Relaxed structures: Pnnm NiSb2(110) on Fm-3m K2Te(110)

3 cells of NiSb2(110) on 2 of K2Te(110), with [1-10] along [001]; the film is strained by −0.2% and −0.4% in the plane and +0.3% along its normal. The learned potential PET-MAD placed the film on the substrate, for up to three pairs of terminations. DFT then relaxed up to 6 Å on each side of the interface, with the rest of the substrate held and the rest of the film rigid, and the same atoms of each slab alone.

The interface (28 K, 18 Ni, 36 Sb and 14 Te atoms), relaxed in r2SCAN+rVV10:
96
Lattice="0 8.1311 0 -11.4991 0 0 0 0 43.2" pbc="T T F"
K -8.63 1.867 6.612
K -2.88 1.867 6.612
K -8.629 6.262 6.608
K -2.879 6.262 6.608
Te -5.755 8.13 6.678
Te -0.005 8.13 6.678
Te -8.63 4.066 9.349
Te -2.881 4.066 9.349
K -5.752 2.044 9.445
K -0.003 2.044 9.445
K -5.753 6.087 9.447
K -0.003 6.087 9.447
Te -5.75 0 12.272
Te 0 0 12.272
K -8.624 2.033 12.272
K -2.875 2.033 12.272
K -8.624 6.098 12.272
K -2.875 6.098 12.272
K -5.75 2.033 15.147
K 0 2.033 15.147
Te -8.624 4.066 15.147
Te -2.875 4.066 15.147
K -5.75 6.098 15.147
K 0 6.098 15.147
Te -5.75 0 18.022
Te 0 0 18.022
K -8.624 2.033 18.022
K -2.875 2.033 18.022
K -8.624 6.098 18.022
K -2.875 6.098 18.022
K -5.766 2.075 20.801
Te -8.669 4.055 20.796
Te -2.86 4.056 20.794
K -5.765 6.005 20.806
K -0.014 2.08 21
K -0.013 6.127 21.007
K -8.404 1.748 23.387
K -3.143 1.736 23.363
Te -5.779 7.903 23.614
K -8.571 5.872 23.747
K -2.979 5.871 23.743
Te -0.041 0.147 24.235
Sb -5.804 3.083 25.728
Sb -9.701 3.056 26.025
Sb -1.917 3.053 26.031
Ni -5.805 0.509 26.206
Ni -9.834 0.521 26.379
Ni -1.777 0.521 26.381
Ni -7.732 4.536 26.554
Ni -3.881 4.537 26.555
Ni -0.059 4.566 26.62
Sb -5.807 6.155 26.733
Sb -9.664 6.185 26.919
Sb -1.952 6.187 26.924
Sb -7.735 0.616 27.833
Sb -3.878 0.616 27.834
Sb -0.055 0.641 28.14
Sb -7.736 3.375 28.713
Sb -3.879 3.375 28.714
Sb -0.058 3.427 28.786
Sb -5.808 6.106 29.669
Sb -9.629 6.102 29.78
Sb -1.986 6.103 29.783
Ni -7.719 7.713 30.288
Ni -3.896 7.713 30.289
Ni -9.63 3.631 30.399
Ni -5.808 3.622 30.368
Ni -1.985 3.631 30.4
Ni -0.058 7.691 30.398
Sb -9.641 1.158 30.92
Sb -5.808 1.158 30.92
Sb -1.975 1.158 30.92
Sb -7.724 3.849 32.043
Sb -3.891 3.849 32.043
Sb -0.058 3.849 32.043
Sb -7.722 6.618 32.68
Sb -3.889 6.618 32.68
Sb -0.056 6.618 32.68
Sb -9.642 1.239 33.874
Sb -5.809 1.239 33.874
Sb -1.976 1.239 33.874
Ni -7.727 2.837 34.301
Ni -3.894 2.837 34.301
Ni -0.061 2.837 34.301
Ni -9.64 6.881 34.28
Ni -5.807 6.881 34.28
Ni -1.974 6.881 34.28
Sb -9.644 4.395 35.088
Sb -5.811 4.395 35.088
Sb -1.978 4.395 35.088
Sb -7.724 7.092 35.989
Sb -3.891 7.092 35.989
Sb -0.058 7.092 35.989
Sb -7.726 1.869 36.608
Sb -3.893 1.869 36.608
Sb -0.06 1.869 36.608

The strained slab of Pnnm NiSb2(110) alone (18 Ni and 36 Sb atoms), relaxed in r2SCAN+rVV10:
54
Lattice="0 8.1311 0 -11.4991 0 0 0 0 24" pbc="T T F"
Sb -9.646 3.024 6.656
Sb -5.813 3.025 6.656
Sb -1.98 3.024 6.656
Ni -9.646 0.606 7.301
Ni -5.813 0.606 7.301
Ni -1.98 0.606 7.301
Ni -7.73 4.565 7.267
Ni -3.897 4.565 7.267
Ni -0.064 4.565 7.267
Sb -9.646 6.223 7.496
Sb -5.813 6.223 7.496
Sb -1.98 6.223 7.496
Sb -7.73 0.686 8.8
Sb -3.896 0.686 8.8
Sb -0.063 0.686 8.8
Sb -7.729 3.478 9.464
Sb -3.896 3.478 9.464
Sb -0.063 3.478 9.464
Sb -9.646 6.161 10.431
Sb -5.813 6.161 10.431
Sb -1.98 6.161 10.431
Ni -9.646 3.692 11.126
Ni -5.813 3.692 11.126
Ni -1.98 3.692 11.126
Ni -7.729 7.749 11.107
Ni -3.896 7.749 11.107
Ni -0.063 7.749 11.108
Sb -9.646 1.218 11.674
Sb -5.813 1.218 11.674
Sb -1.98 1.218 11.674
Sb -7.729 3.909 12.797
Sb -3.896 3.909 12.797
Sb -0.063 3.909 12.797
Sb -7.727 6.678 13.434
Sb -3.894 6.678 13.434
Sb -0.061 6.678 13.434
Sb -9.647 1.299 14.627
Sb -5.814 1.299 14.627
Sb -1.981 1.299 14.627
Ni -9.645 6.941 15.033
Ni -5.812 6.941 15.033
Ni -1.979 6.941 15.033
Ni -7.732 2.897 15.055
Ni -3.899 2.897 15.055
Ni -0.066 2.897 15.055
Sb -9.649 4.455 15.841
Sb -5.816 4.455 15.841
Sb -1.983 4.455 15.841
Sb -7.729 7.152 16.742
Sb -3.896 7.152 16.742
Sb -0.063 7.152 16.742
Sb -7.732 1.929 17.362
Sb -3.899 1.929 17.362
Sb -0.066 1.929 17.362

The interface (28 K, 18 Ni, 36 Sb and 14 Te atoms), relaxed in r2SCAN+rVV10:
96
Lattice="0 8.1311 0 -11.4991 0 0 0 0 44.8" pbc="T T F"
K -8.63 1.867 7.262
K -2.88 1.867 7.262
K -8.629 6.262 7.258
K -2.879 6.262 7.258
Te -5.755 8.13 7.328
Te -0.005 8.13 7.328
Te -8.63 4.066 9.999
Te -2.881 4.066 9.999
K -5.752 2.044 10.094
K -0.003 2.044 10.094
K -5.753 6.087 10.096
K -0.003 6.087 10.096
Te -5.75 0 12.922
Te 0 0 12.922
K -8.624 2.033 12.922
K -2.875 2.033 12.922
K -8.624 6.098 12.922
K -2.875 6.098 12.922
K -5.75 2.033 15.796
K 0 2.033 15.796
Te -8.624 4.066 15.796
Te -2.875 4.066 15.796
K -5.75 6.098 15.796
K 0 6.098 15.796
Te -5.75 0 18.671
Te 0 0 18.671
K -8.624 2.033 18.671
K -2.875 2.033 18.671
K -8.624 6.098 18.671
K -2.875 6.098 18.671
K -5.736 2.091 21.507
K -0.014 2.093 21.507
Te -8.624 4.058 21.472
Te -2.875 4.063 21.537
K -5.748 6.028 21.478
K -0.001 6.028 21.478
K -8.624 6.255 24.16
Te -11.433 0.018 24.268
Te -5.817 0.015 24.268
K -8.623 1.984 24.322
K -2.875 6.249 24.303
K -2.88 2.137 24.627
Sb -4.851 4.489 26.623
Sb -0.921 4.478 26.627
Sb -8.637 4.286 26.757
Sb -10.628 8.084 27.153
Sb -6.643 8.082 27.153
Sb -2.886 8.086 27.385
Ni -8.635 1.605 27.884
Ni -4.787 1.561 28.007
Ni -0.986 1.565 28.005
Ni -10.556 5.556 28.05
Ni -6.717 5.558 28.049
Ni -2.887 5.597 28.061
Sb -10.589 3.07 28.64
Sb -6.681 3.071 28.637
Sb -2.889 3.137 28.583
Sb -4.812 5.925 29.704
Sb -0.961 5.925 29.704
Sb -8.636 5.956 29.695
Sb -8.636 0.615 30.268
Sb -4.793 0.573 30.314
Sb -0.981 0.574 30.312
Sb -10.544 3.294 31.544
Sb -6.728 3.294 31.542
Sb -2.886 3.296 31.513
Ni -10.553 0.82 32.008
Ni -6.72 0.82 32.008
Ni -2.887 0.82 32.008
Ni -8.636 4.886 32.008
Ni -4.803 4.886 32.008
Ni -0.97 4.886 32.008
Sb -10.552 6.479 32.667
Sb -6.719 6.479 32.667
Sb -2.886 6.479 32.667
Sb -8.637 1.045 33.681
Sb -4.804 1.045 33.681
Sb -0.971 1.045 33.681
Sb -8.633 3.814 34.299
Sb -4.8 3.814 34.299
Sb -0.967 3.814 34.299
Sb -10.553 6.486 35.587
Sb -6.72 6.486 35.587
Sb -2.887 6.486 35.587
Ni -10.551 3.989 35.906
Ni -6.718 3.989 35.906
Ni -2.885 3.989 35.906
Ni -8.636 8.106 35.881
Ni -4.803 8.106 35.881
Ni -0.97 8.106 35.881
Sb -10.553 1.534 36.754
Sb -6.72 1.534 36.754
Sb -2.886 1.534 36.754
Sb -8.637 3.805 37.582
Sb -4.804 3.805 37.582
Sb -0.971 3.805 37.582

The strained slab of Pnnm NiSb2(110) alone (18 Ni and 36 Sb atoms), relaxed in r2SCAN+rVV10:
54
Lattice="0 8.1311 0 -11.4991 0 0 0 0 25.6" pbc="T T F"
Sb -8.636 6.033 7.248
Sb -0.977 6.035 7.248
Sb -4.806 4.624 7.529
Sb -10.555 0.167 7.976
Sb -6.73 0.221 8.194
Sb -2.884 0.221 8.194
Ni -4.806 1.964 8.834
Ni -8.674 1.719 8.914
Ni -0.939 1.718 8.914
Ni -10.556 5.859 8.923
Ni -6.715 5.865 8.924
Ni -2.898 5.864 8.924
Sb -10.556 3.386 9.226
Sb -6.889 3.4 9.319
Sb -2.724 3.4 9.319
Sb -8.637 6.014 10.543
Sb -0.976 6.014 10.543
Sb -4.806 6.124 10.538
Sb -8.638 0.669 11.125
Sb -0.974 0.669 11.125
Sb -4.806 0.789 11.088
Sb -10.556 3.376 12.179
Sb -6.723 3.373 12.232
Sb -2.889 3.373 12.232
Ni -10.556 0.893 12.812
Ni -6.723 0.893 12.812
Ni -2.89 0.893 12.812
Ni -8.639 4.958 12.812
Ni -4.806 4.958 12.812
Ni -0.973 4.958 12.812
Sb -10.555 6.552 13.471
Sb -6.722 6.552 13.471
Sb -2.889 6.552 13.471
Sb -8.64 1.118 14.485
Sb -4.807 1.118 14.485
Sb -0.974 1.118 14.485
Sb -8.636 3.887 15.103
Sb -4.803 3.887 15.103
Sb -0.97 3.887 15.103
Sb -10.556 6.559 16.391
Sb -6.723 6.559 16.391
Sb -2.89 6.559 16.391
Ni -8.639 0.048 16.686
Ni -4.806 0.048 16.686
Ni -0.973 0.048 16.686
Ni -10.554 4.062 16.711
Ni -6.721 4.062 16.711
Ni -2.888 4.062 16.711
Sb -10.556 1.607 17.559
Sb -6.723 1.607 17.559
Sb -2.889 1.607 17.559
Sb -8.64 3.878 18.387
Sb -4.807 3.878 18.387
Sb -0.974 3.878 18.387

The interface (28 K, 18 Ni, 36 Sb and 14 Te atoms), relaxed in r2SCAN+rVV10:
96
Lattice="0 8.1311 0 -11.4991 0 0 0 0 43.2" pbc="T T F"
K -8.63 1.867 6.603
K -2.88 1.867 6.603
K -8.629 6.262 6.599
K -2.879 6.262 6.599
Te -5.755 8.13 6.669
Te -0.005 8.13 6.669
Te -8.63 4.066 9.34
Te -2.881 4.066 9.34
K -5.752 2.044 9.435
K -0.003 2.044 9.435
K -5.753 6.087 9.437
K -0.003 6.087 9.437
Te -5.75 0 12.263
Te 0 0 12.263
K -8.624 2.033 12.263
K -2.875 2.033 12.263
K -8.624 6.098 12.263
K -2.875 6.098 12.263
K -5.75 2.033 15.137
K 0 2.033 15.137
Te -8.624 4.066 15.137
Te -2.875 4.066 15.137
K -5.75 6.098 15.137
K 0 6.098 15.137
Te -5.75 0 18.012
Te 0 0 18.012
K -8.624 2.033 18.012
K -2.875 2.033 18.012
K -8.624 6.098 18.012
K -2.875 6.098 18.012
Te -8.595 4.043 20.828
Te -2.881 4.042 20.833
K -5.688 6.048 20.805
K -0.045 6.004 20.825
K -11.495 2.081 20.858
K -5.723 2.089 20.87
K -8.522 6.489 23.207
Te -0.061 0.009 23.575
K -2.988 6.142 23.601
Te -5.64 0.146 23.684
K -2.736 2.172 23.942
K -8.573 2.189 24.009
Sb -5.305 4.144 25.81
Sb -0.829 4.716 25.834
Sb -9.402 4.87 25.956
Sb -5.271 7.185 26.43
Sb -1.181 7.599 26.399
Sb -9.063 7.745 26.499
Sb -10.951 2.251 27.532
Sb -7.081 2.291 27.514
Sb -3.328 2.331 27.501
Ni -3.329 7.894 28.013
Ni -7.067 7.854 28.111
Ni -9.033 3.838 28.206
Ni -1.361 3.848 28.169
Ni -10.939 7.894 28.193
Ni -5.197 3.851 28.303
Sb -10.954 5.419 28.738
Sb -7.13 5.407 28.725
Sb -3.262 5.444 28.68
Sb -1.417 -0.001 29.785
Sb -8.986 8.121 29.802
Sb -5.183 8.094 29.822
Sb -9.026 2.771 30.447
Sb -1.367 2.78 30.428
Sb -5.19 2.728 30.467
Sb -10.943 5.489 31.578
Sb -7.11 5.489 31.578
Sb -3.277 5.489 31.578
Ni -10.944 3.011 32.125
Ni -7.111 3.011 32.125
Ni -3.277 3.011 32.125
Ni -9.027 7.094 32.155
Ni -5.194 7.094 32.155
Ni -1.361 7.094 32.155
Sb -10.943 0.554 32.849
Sb -7.11 0.554 32.849
Sb -3.277 0.554 32.849
Sb -9.026 3.271 33.796
Sb -5.193 3.271 33.796
Sb -1.36 3.271 33.796
Sb -9.026 6.043 34.456
Sb -5.193 6.043 34.456
Sb -1.36 6.043 34.456
Sb -10.945 0.574 35.753
Sb -7.112 0.574 35.753
Sb -3.279 0.574 35.753
Ni -10.944 6.183 35.943
Ni -7.111 6.183 35.943
Ni -3.277 6.183 35.943
Ni -9.029 2.236 36.023
Ni -5.196 2.236 36.023
Ni -1.363 2.236 36.023
Sb -10.945 3.784 36.617
Sb -7.112 3.784 36.617
Sb -3.279 3.784 36.617

The strained slab of Pnnm NiSb2(110) alone (18 Ni and 36 Sb atoms), relaxed in r2SCAN+rVV10:
54
Lattice="0 8.1311 0 -11.4991 0 0 0 0 24" pbc="T T F"
Sb -5.189 3.289 6.508
Sb -9.452 4.85 6.677
Sb -0.925 4.85 6.677
Sb -9.068 7.735 7.324
Sb -1.308 7.735 7.324
Sb -5.189 6.571 7.68
Sb -10.939 2.196 8.285
Sb -7.068 2.208 8.332
Sb -3.31 2.208 8.33
Ni -9.021 3.795 8.97
Ni -1.358 3.795 8.969
Ni -5.189 4.002 9.028
Ni -7.104 7.86 9.032
Ni -3.273 7.859 9.031
Ni -10.938 7.895 9.097
Sb -10.939 5.396 9.456
Sb -7.231 5.428 9.583
Sb -3.147 5.428 9.583
Sb -9.016 0.025 10.704
Sb -1.361 0.025 10.704
Sb -5.189 0.056 10.689
Sb -9.033 2.807 11.285
Sb -5.189 2.847 11.253
Sb -1.344 2.807 11.285
Sb -10.938 5.532 12.433
Sb -7.104 5.532 12.433
Sb -3.272 5.532 12.433
Ni -10.938 3.054 12.981
Ni -7.105 3.054 12.981
Ni -3.272 3.054 12.981
Ni -9.021 7.138 13.01
Ni -5.188 7.138 13.01
Ni -1.355 7.138 13.01
Sb -10.938 0.597 13.704
Sb -7.105 0.597 13.704
Sb -3.272 0.597 13.704
Sb -9.021 3.314 14.652
Sb -5.188 3.314 14.652
Sb -1.355 3.314 14.652
Sb -9.021 6.086 15.311
Sb -5.188 6.086 15.311
Sb -1.355 6.086 15.311
Sb -10.94 0.618 16.608
Sb -7.107 0.618 16.608
Sb -3.273 0.618 16.608
Ni -10.938 6.226 16.799
Ni -7.105 6.226 16.799
Ni -3.272 6.226 16.799
Ni -9.024 2.28 16.879
Ni -5.191 2.28 16.879
Ni -1.357 2.28 16.879
Sb -10.94 3.827 17.473
Sb -7.106 3.827 17.473
Sb -3.273 3.827 17.473
